Relaxed structures from a DFT study of an adlayer of atomic I on Ru(0001)

They can include metastable forms and reference structures, such as a clean host or a free molecule. Learned potentials proposed many of the starting structures, and made any amorphous part.

A slab (I4Ru64), relaxed in rev-vdW-DF2 with the first 32 atoms held:
68
Lattice="10.8425 0 0 -5.4212 9.3898 0 0 0 22.5" pbc="T T F"
Ru 0 1.565 6
Ru 2.711 1.565 6
Ru 5.421 1.565 6
Ru 8.132 1.565 6
Ru -1.355 3.912 6
Ru 1.355 3.912 6
Ru 4.066 3.912 6
Ru 6.777 3.912 6
Ru -2.711 6.26 6
Ru 0 6.26 6
Ru 2.711 6.26 6
Ru 5.421 6.26 6
Ru -4.066 8.607 6
Ru -1.355 8.607 6
Ru 1.355 8.607 6
Ru 4.066 8.607 6
Ru 1.355 0.783 8.138
Ru 4.066 0.783 8.138
Ru 6.777 0.783 8.138
Ru 9.487 0.783 8.138
Ru 0 3.13 8.138
Ru 2.711 3.13 8.138
Ru 5.421 3.13 8.138
Ru 8.132 3.13 8.138
Ru -1.355 5.477 8.138
Ru 1.355 5.477 8.138
Ru 4.066 5.477 8.138
Ru 6.777 5.477 8.138
Ru -2.711 7.825 8.138
Ru 0 7.825 8.138
Ru 2.711 7.825 8.138
Ru 5.421 7.825 8.138
Ru 0.006 1.569 10.276
Ru 2.732 1.569 10.27
Ru 5.422 1.557 10.278
Ru 8.135 1.563 10.266
Ru -1.338 3.908 10.27
Ru 1.36 3.893 10.269
Ru 4.059 3.918 10.268
Ru 6.781 3.915 10.275
Ru 5.418 6.247 10.27
Ru -2.704 6.257 10.261
Ru 0 6.254 10.275
Ru 2.725 6.252 10.274
Ru -4.054 8.602 10.273
Ru -1.353 8.615 10.269
Ru 1.361 8.6 10.27
Ru 4.075 8.607 10.27
Ru 1.375 0.801 12.344
Ru 4.047 0.788 12.326
Ru 6.768 0.783 12.326
Ru 9.501 0.793 12.325
Ru 0.021 3.145 12.324
Ru 2.714 3.131 12.323
Ru 5.399 3.13 12.346
Ru 8.145 3.116 12.325
Ru -1.359 5.459 12.344
Ru 1.368 5.452 12.344
Ru 4.072 5.451 12.324
Ru 6.768 5.49 12.342
Ru -2.691 7.829 12.342
Ru 0.008 7.838 12.328
Ru 2.719 7.808 12.324
Ru 5.41 7.819 12.326
I 10.813 0.035 14.571
I 6.764 2.305 14.572
I -2.709 6.259 14.589
I 1.4 7.049 14.572

A slab (I5Ru64), relaxed in rev-vdW-DF2 with the first 32 atoms held:
69
Lattice="10.8425 0 0 -5.4212 9.3898 0 0 0 22.5" pbc="T T F"
Ru 0 1.565 6
Ru 2.711 1.565 6
Ru 5.421 1.565 6
Ru 8.132 1.565 6
Ru -1.355 3.912 6
Ru 1.355 3.912 6
Ru 4.066 3.912 6
Ru 6.777 3.912 6
Ru -2.711 6.26 6
Ru 0 6.26 6
Ru 2.711 6.26 6
Ru 5.421 6.26 6
Ru -4.066 8.607 6
Ru -1.355 8.607 6
Ru 1.355 8.607 6
Ru 4.066 8.607 6
Ru 1.355 0.783 8.138
Ru 4.066 0.783 8.138
Ru 6.777 0.783 8.138
Ru 9.487 0.783 8.138
Ru 0 3.13 8.138
Ru 2.711 3.13 8.138
Ru 5.421 3.13 8.138
Ru 8.132 3.13 8.138
Ru -1.355 5.477 8.138
Ru 1.355 5.477 8.138
Ru 4.066 5.477 8.138
Ru 6.777 5.477 8.138
Ru -2.711 7.825 8.138
Ru 0 7.825 8.138
Ru 2.711 7.825 8.138
Ru 5.421 7.825 8.138
Ru 0.003 1.565 10.269
Ru 2.73 1.562 10.272
Ru 5.421 1.557 10.276
Ru 8.133 1.563 10.27
Ru -1.347 3.909 10.27
Ru 1.362 3.905 10.268
Ru 4.064 3.918 10.267
Ru 6.78 3.917 10.274
Ru 5.418 6.245 10.27
Ru -2.705 6.258 10.26
Ru 0.003 6.26 10.274
Ru 2.725 6.257 10.273
Ru -4.057 8.602 10.27
Ru -1.352 8.616 10.266
Ru 1.36 8.602 10.268
Ru 4.069 8.604 10.271
Ru 1.37 0.762 12.323
Ru 4.058 0.777 12.322
Ru 6.769 0.787 12.334
Ru 9.499 0.78 12.324
Ru 0.005 3.132 12.331
Ru 2.723 3.118 12.341
Ru 5.412 3.139 12.332
Ru 8.136 3.124 12.319
Ru -1.367 5.478 12.324
Ru 1.37 5.454 12.331
Ru 4.082 5.477 12.316
Ru 6.774 5.492 12.343
Ru -2.689 7.833 12.334
Ru 0.011 7.846 12.328
Ru 2.708 7.812 12.337
Ru 5.406 7.812 12.321
I 6.763 2.437 14.577
I 1.366 3.79 14.595
I -2.669 6.286 14.586
I 5.385 9.368 14.57
I 1.36 7.79 14.693

A slab (I5Ru64), relaxed in rev-vdW-DF2 with the first 32 atoms held:
69
Lattice="10.8425 0 0 -5.4212 9.3898 0 0 0 22.5" pbc="T T F"
Ru 0 1.565 6
Ru 2.711 1.565 6
Ru 5.421 1.565 6
Ru 8.132 1.565 6
Ru -1.355 3.912 6
Ru 1.355 3.912 6
Ru 4.066 3.912 6
Ru 6.777 3.912 6
Ru -2.711 6.26 6
Ru 0 6.26 6
Ru 2.711 6.26 6
Ru 5.421 6.26 6
Ru -4.066 8.607 6
Ru -1.355 8.607 6
Ru 1.355 8.607 6
Ru 4.066 8.607 6
Ru 1.355 0.783 8.138
Ru 4.066 0.783 8.138
Ru 6.777 0.783 8.138
Ru 9.487 0.783 8.138
Ru 0 3.13 8.138
Ru 2.711 3.13 8.138
Ru 5.421 3.13 8.138
Ru 8.132 3.13 8.138
Ru -1.355 5.477 8.138
Ru 1.355 5.477 8.138
Ru 4.066 5.477 8.138
Ru 6.777 5.477 8.138
Ru -2.711 7.825 8.138
Ru 0 7.825 8.138
Ru 2.711 7.825 8.138
Ru 5.421 7.825 8.138
Ru 0.001 1.56 10.273
Ru 2.722 1.561 10.268
Ru 5.42 1.56 10.27
Ru 8.138 1.563 10.259
Ru -1.356 3.922 10.268
Ru 1.36 3.911 10.27
Ru 4.074 3.914 10.273
Ru 6.789 3.906 10.272
Ru 0 6.25 10.274
Ru -2.695 6.259 10.269
Ru 2.714 6.258 10.266
Ru 5.425 6.264 10.274
Ru -4.069 8.593 10.269
Ru -1.353 8.605 10.269
Ru 1.362 8.604 10.274
Ru 4.084 8.601 10.267
Ru 1.338 0.778 12.324
Ru 4.07 0.778 12.332
Ru 6.788 0.793 12.322
Ru 9.485 0.762 12.336
Ru 2.709 3.119 12.322
Ru 5.421 3.129 12.32
Ru 8.152 3.129 12.341
Ru 0.004 3.15 12.323
Ru -1.359 5.462 12.318
Ru 1.35 5.484 12.332
Ru 4.077 5.486 12.338
Ru 6.796 5.479 12.331
Ru -2.725 7.819 12.34
Ru -0.021 7.823 12.339
Ru 2.731 7.804 12.324
Ru 5.427 7.838 12.32
I 8.133 1.519 14.585
I 1.355 2.393 14.57
I 5.504 4.668 14.574
I -1.474 8.657 14.594
I 1.99 6.672 14.681

A slab (I5Ru64), relaxed in rev-vdW-DF2 with the first 32 atoms held:
69
Lattice="10.8425 0 0 -5.4212 9.3898 0 0 0 22.5" pbc="T T F"
Ru 0 1.565 6
Ru 2.711 1.565 6
Ru 5.421 1.565 6
Ru 8.132 1.565 6
Ru -1.355 3.912 6
Ru 1.355 3.912 6
Ru 4.066 3.912 6
Ru 6.777 3.912 6
Ru -2.711 6.26 6
Ru 0 6.26 6
Ru 2.711 6.26 6
Ru 5.421 6.26 6
Ru -4.066 8.607 6
Ru -1.355 8.607 6
Ru 1.355 8.607 6
Ru 4.066 8.607 6
Ru 1.355 0.783 8.138
Ru 4.066 0.783 8.138
Ru 6.777 0.783 8.138
Ru 9.487 0.783 8.138
Ru 0 3.13 8.138
Ru 2.711 3.13 8.138
Ru 5.421 3.13 8.138
Ru 8.132 3.13 8.138
Ru -1.355 5.477 8.138
Ru 1.355 5.477 8.138
Ru 4.066 5.477 8.138
Ru 6.777 5.477 8.138
Ru -2.711 7.825 8.138
Ru 0 7.825 8.138
Ru 2.711 7.825 8.138
Ru 5.421 7.825 8.138
Ru -0.003 1.565 10.277
Ru 2.717 1.57 10.271
Ru 5.43 1.565 10.264
Ru 8.144 1.555 10.273
Ru -1.344 3.907 10.276
Ru 1.36 3.908 10.263
Ru 4.067 3.913 10.271
Ru 6.778 3.912 10.274
Ru 5.424 6.25 10.27
Ru -2.706 6.255 10.272
Ru 0.002 6.269 10.264
Ru 2.718 6.263 10.271
Ru -4.056 8.604 10.278
Ru -1.344 8.601 10.275
Ru 1.35 8.594 10.264
Ru 4.071 8.606 10.262
Ru 1.373 0.79 12.318
Ru 4.067 0.777 12.324
Ru 6.763 0.765 12.317
Ru 9.497 0.766 12.343
Ru 0.013 3.132 12.342
Ru 5.423 3.136 12.333
Ru 8.136 3.102 12.322
Ru 2.708 3.155 12.342
Ru -1.358 5.485 12.324
Ru 1.35 5.501 12.325
Ru 4.084 5.467 12.306
Ru 6.766 5.476 12.337
Ru 0.02 7.822 12.314
Ru 2.703 7.821 12.34
Ru 5.41 7.813 12.322
Ru -2.694 7.807 12.353
I 6.727 2.275 14.569
I 1.321 4.061 14.586
I -2.707 5.958 14.628
I 4.085 8.535 14.588
I 2.753 0.453 14.656

A slab (I5Ru64), relaxed in rev-vdW-DF2 with the first 32 atoms held:
69
Lattice="10.8425 0 0 -5.4212 9.3898 0 0 0 22.5" pbc="T T F"
Ru 0 1.565 6
Ru 2.711 1.565 6
Ru 5.421 1.565 6
Ru 8.132 1.565 6
Ru -1.355 3.912 6
Ru 1.355 3.912 6
Ru 4.066 3.912 6
Ru 6.777 3.912 6
Ru -2.711 6.26 6
Ru 0 6.26 6
Ru 2.711 6.26 6
Ru 5.421 6.26 6
Ru -4.066 8.607 6
Ru -1.355 8.607 6
Ru 1.355 8.607 6
Ru 4.066 8.607 6
Ru 1.355 0.783 8.138
Ru 4.066 0.783 8.138
Ru 6.777 0.783 8.138
Ru 9.487 0.783 8.138
Ru 0 3.13 8.138
Ru 2.711 3.13 8.138
Ru 5.421 3.13 8.138
Ru 8.132 3.13 8.138
Ru -1.355 5.477 8.138
Ru 1.355 5.477 8.138
Ru 4.066 5.477 8.138
Ru 6.777 5.477 8.138
Ru -2.711 7.825 8.138
Ru 0 7.825 8.138
Ru 2.711 7.825 8.138
Ru 5.421 7.825 8.138
Ru -0.008 1.558 10.265
Ru 2.714 1.573 10.27
Ru 5.432 1.568 10.266
Ru 8.142 1.551 10.274
Ru -1.346 3.908 10.277
Ru 1.361 3.906 10.262
Ru 4.068 3.907 10.278
Ru 6.776 3.915 10.276
Ru -2.707 6.255 10.273
Ru 0.007 6.27 10.264
Ru 2.715 6.259 10.274
Ru 5.431 6.253 10.273
Ru -4.054 8.61 10.275
Ru -1.342 8.598 10.275
Ru 1.347 8.595 10.257
Ru 4.07 8.611 10.273
Ru 1.346 0.786 12.322
Ru 4.068 0.781 12.321
Ru 6.774 0.755 12.318
Ru 9.501 0.789 12.322
Ru 0.003 3.112 12.338
Ru 2.703 3.149 12.343
Ru 5.426 3.121 12.335
Ru 8.136 3.094 12.325
Ru -1.356 5.493 12.323
Ru 1.34 5.486 12.329
Ru 4.082 5.484 12.324
Ru 6.795 5.481 12.343
Ru -2.694 7.822 12.346
Ru 0.02 7.822 12.315
Ru 2.702 7.828 12.334
Ru 5.413 7.833 12.32
I 2.714 0.232 14.603
I 6.702 2.183 14.581
I 1.308 3.973 14.584
I 4.08 7.098 14.575
I -2.653 5.714 14.685

A slab (I6Ru64), relaxed in rev-vdW-DF2 with the first 32 atoms held:
70
Lattice="10.8425 0 0 -5.4212 9.3898 0 0 0 22.5" pbc="T T F"
Ru 0 1.565 6
Ru 2.711 1.565 6
Ru 5.421 1.565 6
Ru 8.132 1.565 6
Ru -1.355 3.912 6
Ru 1.355 3.912 6
Ru 4.066 3.912 6
Ru 6.777 3.912 6
Ru -2.711 6.26 6
Ru 0 6.26 6
Ru 2.711 6.26 6
Ru 5.421 6.26 6
Ru -4.066 8.607 6
Ru -1.355 8.607 6
Ru 1.355 8.607 6
Ru 4.066 8.607 6
Ru 1.355 0.783 8.138
Ru 4.066 0.783 8.138
Ru 6.777 0.783 8.138
Ru 9.487 0.783 8.138
Ru 0 3.13 8.138
Ru 2.711 3.13 8.138
Ru 5.421 3.13 8.138
Ru 8.132 3.13 8.138
Ru -1.355 5.477 8.138
Ru 1.355 5.477 8.138
Ru 4.066 5.477 8.138
Ru 6.777 5.477 8.138
Ru -2.711 7.825 8.138
Ru 0 7.825 8.138
Ru 2.711 7.825 8.138
Ru 5.421 7.825 8.138
Ru 0 1.576 10.266
Ru 2.716 1.571 10.271
Ru 5.433 1.569 10.271
Ru 8.142 1.557 10.269
Ru -1.336 3.907 10.267
Ru 1.349 3.898 10.267
Ru 4.071 3.911 10.27
Ru 6.773 3.905 10.274
Ru -2.707 6.256 10.271
Ru -0.004 6.255 10.27
Ru 2.715 6.263 10.272
Ru 5.424 6.257 10.26
Ru -4.056 8.602 10.274
Ru -1.358 8.609 10.266
Ru 1.36 8.596 10.268
Ru 4.072 8.607 10.271
Ru 1.376 0.817 12.326
Ru 4.07 0.787 12.31
Ru 6.785 0.775 12.308
Ru 9.513 0.782 12.34
Ru 0.003 3.128 12.32
Ru 8.157 3.094 12.321
Ru 2.701 3.15 12.338
Ru -1.368 5.456 12.339
Ru 1.319 5.472 12.324
Ru 4.074 5.478 12.313
Ru 6.777 5.482 12.314
Ru -0.005 7.82 12.308
Ru 5.42 7.819 12.315
Ru 5.412 3.129 12.367
Ru -2.702 7.815 12.356
Ru 2.718 7.832 12.357
I 2.814 0.369 14.631
I 7.053 2.075 14.626
I 3.775 4.186 14.64
I -2.796 5.85 14.65
I 0.994 6.944 14.628
I 4.473 8.735 14.651

A slab (I6Ru64), relaxed in rev-vdW-DF2 with the first 32 atoms held:
70
Lattice="10.8425 0 0 -5.4212 9.3898 0 0 0 22.5" pbc="T T F"
Ru 0 1.565 6
Ru 2.711 1.565 6
Ru 5.421 1.565 6
Ru 8.132 1.565 6
Ru -1.355 3.912 6
Ru 1.355 3.912 6
Ru 4.066 3.912 6
Ru 6.777 3.912 6
Ru -2.711 6.26 6
Ru 0 6.26 6
Ru 2.711 6.26 6
Ru 5.421 6.26 6
Ru -4.066 8.607 6
Ru -1.355 8.607 6
Ru 1.355 8.607 6
Ru 4.066 8.607 6
Ru 1.355 0.783 8.138
Ru 4.066 0.783 8.138
Ru 6.777 0.783 8.138
Ru 9.487 0.783 8.138
Ru 0 3.13 8.138
Ru 2.711 3.13 8.138
Ru 5.421 3.13 8.138
Ru 8.132 3.13 8.138
Ru -1.355 5.477 8.138
Ru 1.355 5.477 8.138
Ru 4.066 5.477 8.138
Ru 6.777 5.477 8.138
Ru -2.711 7.825 8.138
Ru 0 7.825 8.138
Ru 2.711 7.825 8.138
Ru 5.421 7.825 8.138
Ru 0.002 1.563 10.262
Ru 2.73 1.562 10.27
Ru 5.421 1.556 10.28
Ru 8.132 1.566 10.263
Ru -1.349 3.909 10.259
Ru 1.361 3.906 10.265
Ru 4.063 3.911 10.28
Ru 6.778 3.922 10.275
Ru 5.422 6.248 10.28
Ru -2.708 6.257 10.268
Ru 0.004 6.259 10.267
Ru 2.72 6.257 10.275
Ru -4.057 8.604 10.273
Ru -1.354 8.618 10.261
Ru 1.361 8.602 10.265
Ru 4.068 8.602 10.268
Ru 1.37 0.767 12.322
Ru 4.054 0.782 12.321
Ru 6.78 0.787 12.326
Ru 9.497 0.783 12.319
Ru -0.006 3.129 12.313
Ru 2.706 3.11 12.345
Ru 5.414 3.11 12.333
Ru 8.14 3.126 12.313
Ru -1.357 5.476 12.313
Ru 1.359 5.454 12.33
Ru -2.684 7.835 12.332
Ru 2.694 7.831 12.332
Ru 5.42 7.829 12.316
Ru 0.012 7.851 12.318
Ru 4.077 5.475 12.351
Ru 6.795 5.505 12.356
I -0.01 0.023 14.567
I 6.866 2.357 14.571
I 1.262 3.775 14.578
I -2.509 6.33 14.595
I 1.325 7.772 14.683
I 4.545 5.5 14.979

A slab (I6Ru64), relaxed in rev-vdW-DF2 with the first 32 atoms held:
70
Lattice="10.8425 0 0 -5.4212 9.3898 0 0 0 22.5" pbc="T T F"
Ru 0 1.565 6
Ru 2.711 1.565 6
Ru 5.421 1.565 6
Ru 8.132 1.565 6
Ru -1.355 3.912 6
Ru 1.355 3.912 6
Ru 4.066 3.912 6
Ru 6.777 3.912 6
Ru -2.711 6.26 6
Ru 0 6.26 6
Ru 2.711 6.26 6
Ru 5.421 6.26 6
Ru -4.066 8.607 6
Ru -1.355 8.607 6
Ru 1.355 8.607 6
Ru 4.066 8.607 6
Ru 1.355 0.783 8.138
Ru 4.066 0.783 8.138
Ru 6.777 0.783 8.138
Ru 9.487 0.783 8.138
Ru 0 3.13 8.138
Ru 2.711 3.13 8.138
Ru 5.421 3.13 8.138
Ru 8.132 3.13 8.138
Ru -1.355 5.477 8.138
Ru 1.355 5.477 8.138
Ru 4.066 5.477 8.138
Ru 6.777 5.477 8.138
Ru -2.711 7.825 8.138
Ru 0 7.825 8.138
Ru 2.711 7.825 8.138
Ru 5.421 7.825 8.138
Ru -0.009 1.558 10.268
Ru 2.716 1.561 10.263
Ru 5.412 1.558 10.269
Ru 8.137 1.561 10.262
Ru -1.351 3.912 10.274
Ru 1.361 3.912 10.276
Ru 4.07 3.912 10.274
Ru 6.781 3.911 10.274
Ru -2.7 6.259 10.269
Ru 0.001 6.26 10.281
Ru 2.721 6.259 10.27
Ru 5.422 6.26 10.28
Ru -4.063 8.601 10.261
Ru -1.341 8.612 10.265
Ru 1.358 8.602 10.261
Ru 4.081 8.613 10.265
Ru 1.343 0.779 12.303
Ru 4.049 0.784 12.343
Ru 6.765 0.78 12.303
Ru 9.47 0.785 12.342
Ru -0.02 3.14 12.325
Ru 2.704 3.106 12.335
Ru 5.401 3.142 12.327
Ru 8.124 3.107 12.331
Ru -1.35 5.45 12.344
Ru 1.383 5.497 12.325
Ru 4.071 5.453 12.342
Ru 6.805 5.496 12.322
Ru -2.693 7.825 12.296
Ru 0.023 7.833 12.338
Ru 2.728 7.828 12.296
Ru 5.444 7.832 12.337
I 2.546 1.432 14.585
I 7.97 1.458 14.58
I -3.912 7.175 14.573
I 1.509 7.201 14.578
I -0.642 4.303 14.724
I 4.742 4.303 14.725

A slab (I6Ru64), relaxed in rev-vdW-DF2 with the first 32 atoms held:
70
Lattice="10.8425 0 0 -5.4212 9.3898 0 0 0 22.5" pbc="T T F"
Ru 0 1.565 6
Ru 2.711 1.565 6
Ru 5.421 1.565 6
Ru 8.132 1.565 6
Ru -1.355 3.912 6
Ru 1.355 3.912 6
Ru 4.066 3.912 6
Ru 6.777 3.912 6
Ru -2.711 6.26 6
Ru 0 6.26 6
Ru 2.711 6.26 6
Ru 5.421 6.26 6
Ru -4.066 8.607 6
Ru -1.355 8.607 6
Ru 1.355 8.607 6
Ru 4.066 8.607 6
Ru 1.355 0.783 8.138
Ru 4.066 0.783 8.138
Ru 6.777 0.783 8.138
Ru 9.487 0.783 8.138
Ru 0 3.13 8.138
Ru 2.711 3.13 8.138
Ru 5.421 3.13 8.138
Ru 8.132 3.13 8.138
Ru -1.355 5.477 8.138
Ru 1.355 5.477 8.138
Ru 4.066 5.477 8.138
Ru 6.777 5.477 8.138
Ru -2.711 7.825 8.138
Ru 0 7.825 8.138
Ru 2.711 7.825 8.138
Ru 5.421 7.825 8.138
Ru 0.002 1.561 10.275
Ru 2.723 1.564 10.285
Ru 5.423 1.561 10.277
Ru 8.132 1.563 10.261
Ru -1.345 3.91 10.258
Ru 1.363 3.905 10.271
Ru 4.064 3.913 10.271
Ru 6.778 3.917 10.27
Ru 5.414 6.244 10.265
Ru -2.708 6.26 10.264
Ru 0.003 6.261 10.269
Ru 2.724 6.256 10.27
Ru -4.057 8.604 10.27
Ru -1.352 8.612 10.272
Ru 1.358 8.605 10.267
Ru 4.069 8.603 10.264
Ru 1.349 0.772 12.33
Ru 6.785 0.789 12.333
Ru 9.485 0.773 12.314
Ru -0.002 3.13 12.322
Ru 2.705 3.142 12.347
Ru 8.141 3.125 12.302
Ru 5.431 3.153 12.334
Ru -1.371 5.476 12.318
Ru 1.364 5.458 12.324
Ru 4.082 5.474 12.316
Ru 6.766 5.488 12.339
Ru -2.698 7.807 12.329
Ru 0.016 7.833 12.323
Ru 2.708 7.807 12.328
Ru 5.399 7.811 12.321
Ru 4.058 0.777 12.359
I 6.874 2.471 14.561
I 1.251 3.88 14.59
I -2.696 6.229 14.585
I 5.238 9.331 14.578
I 1.385 7.824 14.68
I 3.606 0.749 14.99

A slab (I7Ru64), relaxed in rev-vdW-DF2 with the first 32 atoms held:
71
Lattice="10.8425 0 0 -5.4212 9.3898 0 0 0 22.5" pbc="T T F"
Ru 0 1.565 6
Ru 2.711 1.565 6
Ru 5.421 1.565 6
Ru 8.132 1.565 6
Ru -1.355 3.912 6
Ru 1.355 3.912 6
Ru 4.066 3.912 6
Ru 6.777 3.912 6
Ru -2.711 6.26 6
Ru 0 6.26 6
Ru 2.711 6.26 6
Ru 5.421 6.26 6
Ru -4.066 8.607 6
Ru -1.355 8.607 6
Ru 1.355 8.607 6
Ru 4.066 8.607 6
Ru 1.355 0.783 8.138
Ru 4.066 0.783 8.138
Ru 6.777 0.783 8.138
Ru 9.487 0.783 8.138
Ru 0 3.13 8.138
Ru 2.711 3.13 8.138
Ru 5.421 3.13 8.138
Ru 8.132 3.13 8.138
Ru -1.355 5.477 8.138
Ru 1.355 5.477 8.138
Ru 4.066 5.477 8.138
Ru 6.777 5.477 8.138
Ru -2.711 7.825 8.138
Ru 0 7.825 8.138
Ru 2.711 7.825 8.138
Ru 5.421 7.825 8.138
Ru 0 1.571 10.275
Ru 2.714 1.574 10.268
Ru 5.435 1.57 10.264
Ru 8.145 1.557 10.266
Ru -1.341 3.909 10.277
Ru 1.353 3.903 10.277
Ru 4.071 3.909 10.271
Ru 6.773 3.903 10.275
Ru -2.706 6.258 10.273
Ru -0.007 6.252 10.267
Ru 2.713 6.266 10.273
Ru 5.425 6.258 10.251
Ru -4.054 8.603 10.275
Ru -1.361 8.612 10.261
Ru 1.358 8.594 10.262
Ru 4.069 8.606 10.272
Ru 1.381 0.797 12.318
Ru 4.073 0.789 12.301
Ru 6.784 0.772 12.299
Ru 9.5 0.758 12.337
Ru 8.137 3.099 12.314
Ru 2.726 3.153 12.334
Ru -1.382 5.476 12.337
Ru 1.333 5.489 12.317
Ru 4.077 5.482 12.302
Ru 6.772 5.483 12.304
Ru -0.008 7.822 12.3
Ru 5.42 7.815 12.305
Ru 0.003 3.128 12.371
Ru 5.413 3.126 12.368
Ru -2.7 7.818 12.357
Ru 2.713 7.832 12.359
I 2.86 0.346 14.623
I 7.01 2.051 14.618
I 3.83 4.222 14.632
I -2.859 5.885 14.642
I 1.001 7 14.618
I 4.483 8.674 14.645
I 0.006 3.136 15.035

A slab (I7Ru64), relaxed in rev-vdW-DF2 with the first 32 atoms held:
71
Lattice="10.8425 0 0 -5.4212 9.3898 0 0 0 22.5" pbc="T T F"
Ru 0 1.565 6
Ru 2.711 1.565 6
Ru 5.421 1.565 6
Ru 8.132 1.565 6
Ru -1.355 3.912 6
Ru 1.355 3.912 6
Ru 4.066 3.912 6
Ru 6.777 3.912 6
Ru -2.711 6.26 6
Ru 0 6.26 6
Ru 2.711 6.26 6
Ru 5.421 6.26 6
Ru -4.066 8.607 6
Ru -1.355 8.607 6
Ru 1.355 8.607 6
Ru 4.066 8.607 6
Ru 1.355 0.783 8.138
Ru 4.066 0.783 8.138
Ru 6.777 0.783 8.138
Ru 9.487 0.783 8.138
Ru 0 3.13 8.138
Ru 2.711 3.13 8.138
Ru 5.421 3.13 8.138
Ru 8.132 3.13 8.138
Ru -1.355 5.477 8.138
Ru 1.355 5.477 8.138
Ru 4.066 5.477 8.138
Ru 6.777 5.477 8.138
Ru -2.711 7.825 8.138
Ru 0 7.825 8.138
Ru 2.711 7.825 8.138
Ru 5.421 7.825 8.138
Ru -1.346 3.912 10.246
Ru 0 1.558 10.266
Ru 2.722 1.564 10.283
Ru 5.423 1.561 10.284
Ru 8.131 1.565 10.254
Ru 1.364 3.907 10.271
Ru 4.063 3.905 10.285
Ru 6.775 3.921 10.274
Ru 5.418 6.246 10.275
Ru -2.71 6.258 10.271
Ru 0.005 6.26 10.263
Ru 2.718 6.258 10.271
Ru -4.058 8.605 10.271
Ru -1.354 8.613 10.267
Ru 1.359 8.605 10.264
Ru 4.068 8.601 10.261
Ru 1.347 0.773 12.326
Ru 6.798 0.788 12.326
Ru 9.485 0.774 12.309
Ru -0.013 3.126 12.302
Ru 5.437 3.128 12.34
Ru 8.147 3.128 12.294
Ru -1.358 5.474 12.306
Ru 1.353 5.459 12.325
Ru 4.075 5.473 12.348
Ru -2.693 7.811 12.325
Ru 0.018 7.837 12.312
Ru 2.695 7.826 12.323
Ru 5.413 7.826 12.313
Ru 4.056 0.777 12.357
Ru 2.683 3.127 12.354
Ru 6.789 5.501 12.352
I 7.025 2.369 14.569
I 1.118 3.86 14.585
I -2.532 6.28 14.592
I 5.285 9.364 14.57
I 1.352 7.795 14.669
I 3.65 0.867 14.986
I 4.526 5.377 14.966

A slab (I7Ru64), relaxed in rev-vdW-DF2 with the first 32 atoms held:
71
Lattice="10.8425 0 0 -5.4212 9.3898 0 0 0 22.5" pbc="T T F"
Ru 0 1.565 6
Ru 2.711 1.565 6
Ru 5.421 1.565 6
Ru 8.132 1.565 6
Ru -1.355 3.912 6
Ru 1.355 3.912 6
Ru 4.066 3.912 6
Ru 6.777 3.912 6
Ru -2.711 6.26 6
Ru 0 6.26 6
Ru 2.711 6.26 6
Ru 5.421 6.26 6
Ru -4.066 8.607 6
Ru -1.355 8.607 6
Ru 1.355 8.607 6
Ru 4.066 8.607 6
Ru 1.355 0.783 8.138
Ru 4.066 0.783 8.138
Ru 6.777 0.783 8.138
Ru 9.487 0.783 8.138
Ru 0 3.13 8.138
Ru 2.711 3.13 8.138
Ru 5.421 3.13 8.138
Ru 8.132 3.13 8.138
Ru -1.355 5.477 8.138
Ru 1.355 5.477 8.138
Ru 4.066 5.477 8.138
Ru 6.777 5.477 8.138
Ru -2.711 7.825 8.138
Ru 0 7.825 8.138
Ru 2.711 7.825 8.138
Ru 5.421 7.825 8.138
Ru -1.346 3.912 10.246
Ru 0.001 1.558 10.265
Ru 2.722 1.564 10.282
Ru 5.423 1.561 10.285
Ru 8.131 1.566 10.254
Ru 1.364 3.907 10.271
Ru 4.063 3.905 10.286
Ru 6.775 3.922 10.274
Ru 5.418 6.246 10.274
Ru -2.71 6.258 10.271
Ru 0.005 6.259 10.262
Ru 2.718 6.258 10.271
Ru -4.057 8.605 10.271
Ru -1.354 8.613 10.266
Ru 1.359 8.605 10.264
Ru 4.068 8.601 10.262
Ru 1.347 0.773 12.326
Ru 6.798 0.788 12.326
Ru 9.484 0.775 12.309
Ru -0.013 3.126 12.301
Ru 5.438 3.129 12.34
Ru 8.148 3.129 12.294
Ru -1.359 5.474 12.306
Ru 1.353 5.459 12.325
Ru 4.075 5.473 12.348
Ru -2.694 7.811 12.325
Ru 0.018 7.837 12.312
Ru 2.695 7.826 12.323
Ru 5.413 7.826 12.313
Ru 4.057 0.777 12.356
Ru 2.683 3.126 12.356
Ru 6.789 5.502 12.351
I 7.022 2.373 14.569
I 1.117 3.862 14.585
I -2.535 6.28 14.592
I 5.283 9.365 14.57
I 1.35 7.794 14.669
I 3.646 0.867 14.984
I 4.526 5.383 14.968
